Relaxed structures: KNaC2

Films of KNaC2 with (010) faces were cut to different thicknesses. Each has the bulk's composition, and bare surfaces. The in-plane lattice was held at the bulk's, and all atoms relaxed.

KNaC2 (Pnma), relaxed in r2SCAN+D3(BJ)-ATM:
{"group": "Pnma", "cell": {"a": 7.303, "b": 5.451, "c": 7.537}, "sites": [["C", "8d", 0.2156, 0.6348, 0.588], ["K", "4c", 0.0021, 0.25, 0.8073], ["Na", "4c", 0.1412, 0.25, 0.4007]]}

The (010) surface of KNaC2 (Pnma), 5.4 Å film, relaxed in HSE06:
16
Lattice="7.6469 0 0 0 7.3825 0 0 0 16.9817" pbc="T T F"
K 6.105 0.111 6.98
C 0.396 2.242 6.961
K 5.365 3.802 6.98
C 3.427 5.933 6.961
Na 2.615 0.883 7.174
Na 1.208 4.574 7.174
C 0.554 1.977 8.176
C 3.27 5.669 8.176
C 4.377 1.714 8.805
C 7.093 5.405 8.805
Na 6.439 2.809 9.808
Na 5.032 6.5 9.808
C 4.22 1.45 10.021
K 2.281 3.58 10.002
C 7.25 5.141 10.021
K 1.542 7.271 10.002

The (010) surface of KNaC2 (Pnma), 5.4 Å film, relaxed in PBEsol:
16
Lattice="7.5915 0 0 0 7.2954 0 0 0 16.9817" pbc="T T F"
K 6.04 0.109 6.996
C 0.376 2.208 6.97
K 5.347 3.756 6.996
C 3.42 5.856 6.97
Na 2.581 0.877 7.144
Na 1.215 4.524 7.144
C 0.532 1.95 8.198
C 3.264 5.598 8.198
C 4.327 1.698 8.784
C 7.06 5.346 8.784
Na 6.377 2.771 9.837
Na 5.01 6.419 9.837
C 4.172 1.44 10.011
K 2.244 3.539 9.986
C 7.215 5.087 10.011
K 1.552 7.187 9.986

The (010) surface of KNaC2 (Pnma), 5.4 Å film, relaxed in r2SCAN:
16
Lattice="7.6054 0 0 0 7.3591 0 0 0 16.9817" pbc="T T F"
K 6.057 0.097 6.979
C 0.397 2.225 6.95
K 5.351 3.776 6.979
C 3.406 5.904 6.95
Na 2.586 0.875 7.156
Na 1.217 4.554 7.156
C 0.527 1.977 8.175
C 3.276 5.657 8.175
C 4.33 1.702 8.807
C 7.079 5.382 8.807
Na 6.389 2.805 9.826
Na 5.019 6.484 9.826
C 4.2 1.455 10.031
K 2.255 3.583 10.002
C 7.209 5.134 10.031
K 1.548 7.262 10.002

The (010) surface of KNaC2 (Pnma), 5.4 Å film, relaxed in r2SCAN+D3(BJ)-ATM:
16
Lattice="7.5481 0 0 0 7.3062 0 0 0 16.9817" pbc="T T F"
C 0.392 2.195 6.933
C 3.382 5.849 6.933
K 6.008 0.074 6.979
K 5.315 3.727 6.979
Na 2.566 0.864 7.145
Na 1.208 4.517 7.145
C 0.513 1.972 8.163
C 3.261 5.625 8.163
C 4.287 1.681 8.819
C 7.035 5.334 8.819
Na 6.34 2.789 9.836
Na 4.982 6.442 9.836
C 4.166 1.458 10.049
K 2.234 3.579 10.003
C 7.156 5.111 10.049
K 1.541 7.232 10.003

The (010) surface of KNaC2 (Pnma), 8.2 Å film, relaxed in HSE06:
24
Lattice="7.6469 0 0 0 7.3825 0 0 0 19.7006" pbc="T T F"
C 0.137 2.383 6.807
C 3.687 6.075 6.807
K 6.214 0.031 7.141
K 5.257 3.723 7.141
Na 2.816 0.922 7.215
Na 1.007 4.613 7.215
C 0.742 1.999 7.835
C 3.082 5.69 7.835
C 4.512 1.585 9.223
C 6.959 5.276 9.223
Na 6.89 2.64 9.85
K 2.389 3.553 9.85
Na 4.58 6.331 9.85
K 1.434 7.245 9.85
C 4.512 1.585 10.478
C 6.959 5.276 10.478
C 0.742 1.999 11.866
C 3.082 5.69 11.866
Na 2.816 0.922 12.486
Na 1.007 4.613 12.486
K 6.214 0.031 12.56
K 5.257 3.723 12.56
C 0.137 2.383 12.894
C 3.687 6.075 12.894

The (010) surface of KNaC2 (Pnma), 8.2 Å film, relaxed in PBEsol:
24
Lattice="7.5915 0 0 0 7.2954 0 0 0 19.7006" pbc="T T F"
C 0.127 2.351 6.816
C 3.668 5.999 6.816
K 6.162 0.03 7.166
Na 2.795 0.923 7.204
K 5.225 3.678 7.166
Na 1.001 4.571 7.204
C 0.728 1.97 7.858
C 3.068 5.617 7.858
C 4.472 1.57 9.218
C 6.916 5.217 9.218
Na 6.836 2.601 9.85
K 2.36 3.509 9.85
Na 4.551 6.249 9.85
K 1.436 7.156 9.85
C 4.472 1.57 10.483
C 6.916 5.217 10.483
C 0.728 1.97 11.843
C 3.068 5.617 11.843
K 6.162 0.03 12.535
Na 2.795 0.923 12.496
K 5.225 3.678 12.535
Na 1.001 4.571 12.496
C 0.127 2.351 12.885
C 3.668 5.999 12.885

The (010) surface of KNaC2 (Pnma), 8.2 Å film, relaxed in r2SCAN:
24
Lattice="7.6054 0 0 0 7.3591 0 0 0 19.7006" pbc="T T F"
C 0.209 2.353 6.729
C 3.594 6.033 6.729
K 6.146 0.027 7.14
Na 2.738 0.924 7.141
K 5.262 3.706 7.14
Na 1.065 4.603 7.141
C 0.676 2.004 7.842
C 3.127 5.684 7.842
C 4.453 1.579 9.221
C 6.955 5.259 9.221
Na 6.831 2.627 9.85
K 2.334 3.569 9.85
Na 4.577 6.306 9.85
K 1.469 7.248 9.85
C 4.453 1.579 10.48
C 6.955 5.259 10.48
C 0.676 2.004 11.859
C 3.127 5.684 11.859
K 6.146 0.027 12.56
Na 2.738 0.924 12.56
K 5.262 3.706 12.56
Na 1.065 4.603 12.56
C 0.209 2.353 12.971
C 3.594 6.033 12.971

The (010) surface of KNaC2 (Pnma), 8.2 Å film, relaxed in r2SCAN+D3(BJ)-ATM:
24
Lattice="7.5481 0 0 0 7.3062 0 0 0 19.7006" pbc="T T F"
C 0.254 2.313 6.687
C 3.52 5.966 6.687
K 6.08 0.014 7.145
Na 2.684 0.922 7.1
K 5.242 3.667 7.145
Na 1.09 4.575 7.1
C 0.633 2.004 7.844
C 3.141 5.657 7.844
C 4.4 1.573 9.221
C 6.922 5.226 9.221
Na 6.766 2.605 9.85
K 2.294 3.57 9.85
Na 4.556 6.258 9.85
K 1.48 7.223 9.85
C 4.4 1.573 10.48
C 6.922 5.226 10.48
C 0.633 2.004 11.857
C 3.141 5.657 11.857
K 6.08 0.014 12.555
Na 2.684 0.922 12.6
K 5.242 3.667 12.555
Na 1.09 4.575 12.6
C 0.254 2.313 13.013
C 3.52 5.966 13.013

The (010) surface of KNaC2 (Pnma), 10.9 Å film, relaxed in HSE06:
32
Lattice="7.6469 0 0 0 7.3825 0 0 0 22.4194" pbc="T T F"
C 0.239 2.35 6.796
C 3.584 6.042 6.796
K 6.163 0.062 7.104
K 5.307 3.754 7.104
Na 2.744 0.932 7.171
Na 1.079 4.623 7.171
C 0.704 2.022 7.913
C 3.12 5.713 7.913
C 4.482 1.638 9.097
C 6.989 5.329 9.097
Na 6.889 2.656 9.848
Na 4.581 6.348 9.848
K 2.362 3.621 9.943
K 1.461 7.312 9.943
C 4.487 1.573 10.35
C 6.983 5.264 10.35
C 0.663 2.119 12.07
C 3.16 5.81 12.07
K 6.186 0.07 12.476
K 5.285 3.762 12.476
Na 3.066 1.035 12.571
Na 0.758 4.726 12.571
C 0.658 2.053 13.322
C 3.165 5.745 13.322
C 4.527 1.669 14.507
C 6.943 5.36 14.507
Na 6.568 2.759 15.249
Na 4.903 6.451 15.249
K 2.34 3.629 15.316
K 1.484 7.32 15.316
C 4.063 1.341 15.624
C 7.408 5.032 15.624

The (010) surface of KNaC2 (Pnma), 10.9 Å film, relaxed in PBEsol:
32
Lattice="7.5915 0 0 0 7.2954 0 0 0 22.4194" pbc="T T F"
C 0.228 2.309 6.812
C 3.568 5.956 6.812
K 6.11 0.057 7.13
K 5.277 3.704 7.13
Na 2.722 0.925 7.164
Na 1.074 4.573 7.164
C 0.695 1.995 7.943
C 3.101 5.643 7.943
C 4.442 1.616 9.094
C 6.945 5.264 9.094
Na 6.832 2.615 9.866
K 2.337 3.575 9.943
Na 4.555 6.263 9.866
K 1.459 7.222 9.943
C 4.446 1.56 10.357
C 6.941 5.207 10.357
C 0.651 2.088 12.063
C 3.145 5.736 12.063
K 6.133 0.073 12.476
K 5.254 3.721 12.476
Na 3.037 1.032 12.553
Na 0.759 4.68 12.553
C 0.646 2.031 13.326
C 3.15 5.679 13.326
C 4.49 1.653 14.477
C 6.897 5.3 14.477
Na 6.518 2.723 15.256
K 2.314 3.591 15.289
Na 4.87 6.37 15.256
K 1.482 7.239 15.289
C 4.024 1.339 15.607
C 7.363 4.987 15.607

The (010) surface of KNaC2 (Pnma), 10.9 Å film, relaxed in r2SCAN:
32
Lattice="7.6054 0 0 0 7.3591 0 0 0 22.4194" pbc="T T F"
C 0.298 2.301 6.75
C 3.505 5.98 6.75
K 6.108 0.041 7.098
Na 2.69 0.915 7.117
K 5.3 3.72 7.098
Na 1.113 4.595 7.117
C 0.656 2.02 7.92
C 3.146 5.699 7.92
C 4.431 1.618 9.079
C 6.977 5.298 9.079
Na 6.831 2.639 9.867
K 2.328 3.622 9.932
Na 4.577 6.319 9.867
K 1.475 7.301 9.932
C 4.444 1.565 10.335
C 6.964 5.245 10.335
C 0.642 2.114 12.084
C 3.161 5.794 12.084
K 6.131 0.058 12.487
K 5.277 3.737 12.487
Na 3.028 1.04 12.552
Na 0.774 4.72 12.552
C 0.628 2.061 13.341
C 3.174 5.741 13.341
C 4.459 1.66 14.499
C 6.949 5.34 14.499
Na 6.492 2.764 15.303
K 2.306 3.639 15.322
Na 4.916 6.444 15.303
K 1.497 7.318 15.322
C 4.1 1.379 15.67
C 7.308 5.058 15.67

The (010) surface of KNaC2 (Pnma), 10.9 Å film, relaxed in r2SCAN+D3(BJ)-ATM:
32
Lattice="7.5481 0 0 0 7.3062 0 0 0 22.4194" pbc="T T F"
C 0.316 2.266 6.737
C 3.459 5.919 6.737
K 6.056 0.027 7.105
Na 2.662 0.911 7.108
K 5.266 3.68 7.105
Na 1.112 4.564 7.108
C 0.633 2.013 7.925
C 3.141 5.666 7.925
C 4.387 1.605 9.082
C 6.935 5.258 9.082
Na 6.773 2.615 9.88
K 2.301 3.609 9.932
Na 4.549 6.268 9.88
K 1.473 7.262 9.932
C 4.403 1.556 10.338
C 6.92 5.209 10.338
C 0.629 2.097 12.081
C 3.146 5.751 12.081
K 6.076 0.044 12.487
Na 2.999 1.038 12.539
K 5.247 3.697 12.487
Na 0.775 4.691 12.539
C 0.613 2.048 13.337
C 3.161 5.701 13.337
C 4.408 1.64 14.494
C 6.915 5.293 14.494
Na 6.436 2.742 15.311
K 2.282 3.626 15.314
Na 4.886 6.395 15.311
K 1.492 7.279 15.314
C 4.09 1.387 15.682
C 7.233 5.04 15.682

The (010) surface of KNaC2 (Pnma), 13.6 Å film, relaxed in HSE06:
40
Lattice="7.6469 0 0 0 7.3825 0 0 0 25.1383" pbc="T T F"
C 0.165 2.379 6.809
C 3.659 6.07 6.809
K 6.206 0.047 7.104
K 5.264 3.738 7.104
Na 2.796 0.93 7.211
Na 1.027 4.621 7.211
C 0.742 2.015 7.861
C 3.082 5.706 7.861
C 4.501 1.616 9.156
C 6.969 5.308 9.156
Na 6.891 2.645 9.81
Na 4.579 6.336 9.81
K 2.381 3.605 9.922
K 1.443 7.296 9.922
C 4.513 1.565 10.409
C 6.957 5.257 10.409
C 0.666 2.08 11.943
C 3.158 5.772 11.943
K 6.167 0.011 12.569
Na 3.096 1.02 12.569
K 5.303 3.702 12.569
Na 0.727 4.711 12.569
C 0.666 2.08 13.196
C 3.158 5.772 13.196
C 4.513 1.565 14.729
C 6.957 5.257 14.729
K 2.381 3.605 15.216
K 1.443 7.296 15.216
Na 6.891 2.645 15.329
Na 4.579 6.336 15.329
C 4.501 1.616 15.982
C 6.969 5.308 15.982
C 0.742 2.015 17.278
C 3.082 5.706 17.278
Na 2.796 0.93 17.928
Na 1.027 4.621 17.928
K 6.206 0.047 18.034
K 5.264 3.738 18.034
C 0.165 2.379 18.329
C 3.659 6.07 18.329

The (010) surface of KNaC2 (Pnma), 13.6 Å film, relaxed in PBEsol:
40
Lattice="7.5915 0 0 0 7.2954 0 0 0 25.1383" pbc="T T F"
C 0.158 2.341 6.828
C 3.637 5.989 6.828
K 6.152 0.045 7.14
K 5.236 3.693 7.14
Na 2.772 0.929 7.207
Na 1.023 4.576 7.207
C 0.731 1.991 7.897
C 3.065 5.639 7.897
C 4.462 1.6 9.16
C 6.926 5.248 9.16
Na 6.835 2.608 9.831
Na 4.553 6.256 9.831
K 2.354 3.561 9.929
K 1.442 7.209 9.929
C 4.475 1.553 10.423
C 6.912 5.201 10.423
C 0.655 2.051 11.938
C 3.141 5.699 11.938
K 6.122 0.013 12.569
Na 3.066 1.016 12.569
K 5.265 3.661 12.569
Na 0.73 4.663 12.569
C 0.655 2.051 13.2
C 3.141 5.699 13.2
C 4.475 1.553 14.715
C 6.912 5.201 14.715
K 2.354 3.561 15.21
K 1.442 7.209 15.21
Na 6.835 2.608 15.307
Na 4.553 6.256 15.307
C 4.462 1.6 15.978
C 6.926 5.248 15.978
C 0.731 1.991 17.241
C 3.065 5.639 17.241
Na 2.772 0.929 17.931
Na 1.023 4.576 17.931
K 6.152 0.045 17.998
K 5.236 3.693 17.998
C 0.158 2.341 18.31
C 3.637 5.989 18.31

The (010) surface of KNaC2 (Pnma), 13.6 Å film, relaxed in r2SCAN:
40
Lattice="7.6054 0 0 0 7.3591 0 0 0 25.1383" pbc="T T F"
C 0.242 2.339 6.733
C 3.561 6.019 6.733
K 6.137 0.041 7.096
Na 2.723 0.928 7.133
K 5.271 3.721 7.096
Na 1.08 4.608 7.133
C 0.68 2.023 7.867
C 3.123 5.702 7.867
C 4.448 1.608 9.135
C 6.96 5.288 9.135
Na 6.833 2.636 9.825
Na 4.576 6.315 9.825
K 2.338 3.615 9.904
K 1.465 7.294 9.904
C 4.469 1.563 10.392
C 6.94 5.242 10.392
C 0.648 2.079 11.941
C 3.154 5.758 11.941
K 6.129 0.002 12.569
Na 3.06 1.023 12.569
K 5.279 3.681 12.569
Na 0.743 4.702 12.569
C 0.648 2.079 13.197
C 3.154 5.758 13.197
C 4.469 1.563 14.747
C 6.94 5.242 14.747
K 2.338 3.615 15.234
K 1.465 7.294 15.234
Na 6.833 2.636 15.313
Na 4.576 6.315 15.313
C 4.448 1.608 16.003
C 6.96 5.288 16.003
C 0.68 2.023 17.271
C 3.123 5.702 17.271
K 6.137 0.041 18.042
Na 2.723 0.928 18.005
K 5.271 3.721 18.042
Na 1.08 4.608 18.005
C 0.242 2.339 18.405
C 3.561 6.019 18.405

The (010) surface of KNaC2 (Pnma), 13.6 Å film, relaxed in r2SCAN+D3(BJ)-ATM:
40
Lattice="7.5481 0 0 0 7.3062 0 0 0 25.1383" pbc="T T F"
C 0.281 2.296 6.709
C 3.493 5.949 6.709
K 6.073 0.027 7.111
Na 2.678 0.922 7.111
K 5.249 3.68 7.111
Na 1.096 4.576 7.111
C 0.643 2.019 7.879
C 3.131 5.672 7.879
C 4.399 1.597 9.139
C 6.924 5.25 9.139
Na 6.773 2.615 9.847
Na 4.55 6.268 9.847
K 2.307 3.607 9.906
K 1.467 7.26 9.906
C 4.426 1.557 10.396
C 6.897 5.211 10.396
C 0.64 2.067 11.942
C 3.134 5.72 11.942
Na 3.033 1.026 12.569
K 5.239 3.651 12.569
Na 0.741 4.679 12.569
K 6.083 7.304 12.569
C 0.64 2.067 13.197
C 3.134 5.72 13.197
C 4.426 1.557 14.742
C 6.897 5.211 14.742
K 2.307 3.607 15.232
K 1.467 7.26 15.232
Na 6.773 2.615 15.291
Na 4.55 6.268 15.291
C 4.399 1.597 15.999
C 6.924 5.25 15.999
C 0.643 2.019 17.259
C 3.131 5.672 17.259
K 6.073 0.027 18.028
Na 2.678 0.922 18.027
K 5.249 3.68 18.028
Na 1.096 4.576 18.027
C 0.281 2.296 18.429
C 3.493 5.949 18.429
